Relaxed surfaces of RhCo3 (Fm-3m)

Miller indices refer to the conventional cell with roughly a = 5.8 Å. A slab's termination, or an adsorbate's site, needn't be the most stable one. Unless it was free, the lattice is the bulk crystal's, which may come from another functional.

A (211) slab (27 Co and 9 Rh atoms, net moment 62.1 μB), relaxed in r2SCAN with the first 12 atoms held:
36
Lattice="4.0825 0 0 0 10 0 0 0 23.7681" pbc="T T F"
Rh 2.041 0 10.706
Co 2.041 2.5 10.706
Co 2.041 5 10.706
Co 2.041 7.5 10.706
Co 0 1.667 11.884
Co 0 4.167 11.884
Rh 0 6.667 11.884
Co 0 9.167 11.884
Co 2.041 0.833 13.063
Rh 2.041 3.333 13.063
Co 2.041 5.833 13.063
Co 2.041 8.333 13.063
Rh 0 9.841 7.417
Co 0 2.313 7.463
Co 0 4.816 7.496
Co 0 7.341 7.549
Co 2.041 3.563 8.11
Rh 2.041 6.113 8.246
Co 2.041 1.219 8.371
Co 2.041 8.656 8.352
Co 0 0.985 9.577
Rh 0 3.505 9.585
Co 0 6.019 9.575
Co 0 8.474 9.617
Co 0 2.349 14.191
Co 0 4.859 14.151
Co 0 7.315 14.193
Rh 0 9.828 14.183
Co 2.041 2.114 15.397
Co 2.041 4.677 15.416
Rh 2.041 7.22 15.522
Co 2.041 9.77 15.658
Co 0 5.992 16.219
Co 0 1.02 16.306
Co 0 8.517 16.272
Rh 0 3.493 16.351

A (110) slab (15 Co and 5 Rh atoms, net moment 35 μB), relaxed in r2SCAN with the first 4 atoms held:
20
Lattice="4.0825 0 0 0 5.7735 0 0 0 22.5049" pbc="T T F"
Rh 0 0 11.252
Co 2.041 1.443 11.252
Co 0 2.887 11.252
Co 2.041 4.33 11.252
Rh 0 0 7.189
Co 2.041 1.461 7.178
Co 2.041 4.312 7.178
Co 0 2.887 7.311
Co 2.041 0 9.211
Co 0 1.422 9.179
Rh 2.041 2.887 9.206
Co 0 4.352 9.179
Co 2.041 0 13.294
Co 0 1.422 13.326
Rh 2.041 2.887 13.299
Co 0 4.352 13.326
Co 0 2.887 15.194
Rh 0 0 15.316
Co 2.041 1.461 15.327
Co 2.041 4.312 15.327

A (111) slab (24 Co and 8 Rh atoms, net moment 56.7 μB), relaxed in r2SCAN with the first 10 atoms held:
32
Lattice="4.0825 0 0 0 7.071 0 0 0 27.6733" pbc="T T F"
Co 0 0 12.17
Co 2.041 3.536 12.17
Co 0 2.357 13.003
Co 2.041 5.893 13.003
Rh 2.041 1.179 13.837
Rh 0 4.714 13.837
Co 0 0 14.67
Co 2.041 3.536 14.67
Co 0 2.357 15.503
Co 2.041 5.893 15.503
Rh 0 6.921 7.335
Co 2.041 5.724 8.011
Co 0 2.242 8.144
Co 2.041 1.043 8.842
Co 0 4.71 8.961
Co 2.041 3.43 9.218
Co 0 0.031 9.715
Rh 0 2.455 10.537
Rh 2.041 5.786 10.485
Co 2.041 1.163 11.314
Co 0 4.744 11.389
Co 2.041 1.149 16.284
Co 0 4.729 16.359
Rh 2.041 3.438 17.136
Rh 0 0.107 17.188
Co 2.041 5.862 17.959
Co 0 2.463 18.455
Co 2.041 1.182 18.712
Co 0 4.85 18.832
Co 2.041 3.651 19.529
Co 0 0.168 19.662
Rh 2.041 6.043 20.338

A (311) slab (36 Co and 12 Rh atoms, net moment 84.5 μB), relaxed in r2SCAN with the first 18 atoms held:
48
Lattice="7.071 0 0 2.357 7.8173 0 0 0 24.7846" pbc="T T F"
Rh 1.179 1.777 10.652
Rh 2.357 5.685 10.652
Co 5.893 2.487 11.087
Co 7.071 6.396 11.087
Co 3.536 3.198 11.522
Co 4.714 7.107 11.522
Co 0 0 11.957
Co 1.179 3.909 11.957
Rh 4.714 0.711 12.392
Rh 5.893 4.619 12.392
Co 2.357 1.421 12.828
Co 3.536 5.33 12.828
Co 7.071 2.132 13.263
Co 8.25 6.041 13.263
Co 4.714 2.843 13.698
Co 5.893 6.751 13.698
Rh 2.357 3.553 14.133
Rh 3.536 7.462 14.133
Rh 2.497 7.789 7.371
Co 4.875 0.735 7.837
Co 6.112 4.52 7.859
Co 2.287 1.393 8.223
Co 3.546 5.376 8.228
Co 6.935 2.203 8.528
Co 8.191 6 8.47
Rh 4.522 2.918 8.845
Rh 5.857 6.768 8.802
Co 2.158 3.605 9.112
Co 3.606 7.439 9.416
Co 5.961 0.316 9.831
Co 7.102 4.251 9.896
Co 3.587 1.056 10.196
Co 4.755 4.974 10.218
Co 5.852 0.356 14.567
Co 7.019 4.274 14.589
Co 3.504 1.079 14.888
Co 4.646 5.014 14.953
Co 2.287 5.708 15.369
Co 1.377 1.725 15.673
Rh 6.085 2.412 15.939
Rh 7.107 6.379 15.982
Co 3.672 3.127 16.256
Co 4.773 7.148 16.314
Co 1.248 3.937 16.562
Co 2.347 7.771 16.556
Co 4.494 0.81 16.926
Co 5.732 4.595 16.947
Rh 3.396 5.359 17.414

A (331) slab (48 Co and 16 Rh atoms, net moment 112.5 μB), relaxed in r2SCAN with the first 26 atoms held:
64
Lattice="8.1649 0 0 2.0412 8.8975 0 0 0 24.9362" pbc="T T F"
Co 2.041 7.961 10.481
Co 6.124 7.961 10.481
Rh 4.082 6.556 10.812
Rh 8.165 6.556 10.812
Co 2.041 5.151 11.144
Co 6.124 5.151 11.144
Co 4.082 3.746 11.475
Co 8.165 3.746 11.475
Co 2.041 2.341 11.806
Co 6.124 2.341 11.806
Rh 4.082 0.937 12.137
Rh 8.165 0.937 12.137
Co 4.082 8.429 12.468
Co 8.165 8.429 12.468
Co 2.041 7.024 12.799
Co 6.124 7.024 12.799
Co 4.082 5.619 13.13
Co 8.165 5.619 13.13
Rh 2.041 4.215 13.462
Rh 6.124 4.215 13.462
Co 4.082 2.81 13.793
Co 8.165 2.81 13.793
Co 2.041 1.405 14.124
Co 6.124 1.405 14.124
Co 0 0 14.455
Co 4.082 0 14.455
Co 6.096 4.259 7.402
Co 4.086 2.742 7.741
Co 8.106 2.733 7.745
Co 6.087 1.426 7.851
Co 2.008 1.368 8.055
Rh 4.078 0.001 8.216
Rh 10.148 8.895 8.21
Co 4.048 7.482 8.492
Co 8.146 7.465 8.484
Co 6.099 6.156 8.925
Co 4.119 4.78 9.002
Co 8.091 4.787 8.986
Co 2.022 6.129 8.958
Rh 2.023 3.467 9.298
Rh 6.12 3.229 9.541
Co 3.949 1.876 9.874
Co 8.288 1.867 9.874
Co 6.117 0.473 10.143
Co 2.041 0.381 10.21
Rh 4.085 7.5 14.794
Rh 8.125 7.496 14.754
Co 2.027 6.089 15.109
Co 6.1 6.026 15.18
Co 4.061 4.663 15.329
Co 8.209 4.676 15.49
Co 2.119 3.269 15.9
Co 6.185 3.31 15.885
Rh 4.187 1.831 16.116
Rh 8.262 1.877 16.08
Co 2.188 0.454 16.425
Co 6.274 0.456 16.395
Co 6.262 7.947 16.626
Co 2.243 7.958 16.621
Co 4.317 6.424 17.001
Co 8.396 6.723 17.047
Rh 2.12 5.245 17.35
Rh 6.497 5.248 17.418
Co 4.32 3.929 17.492
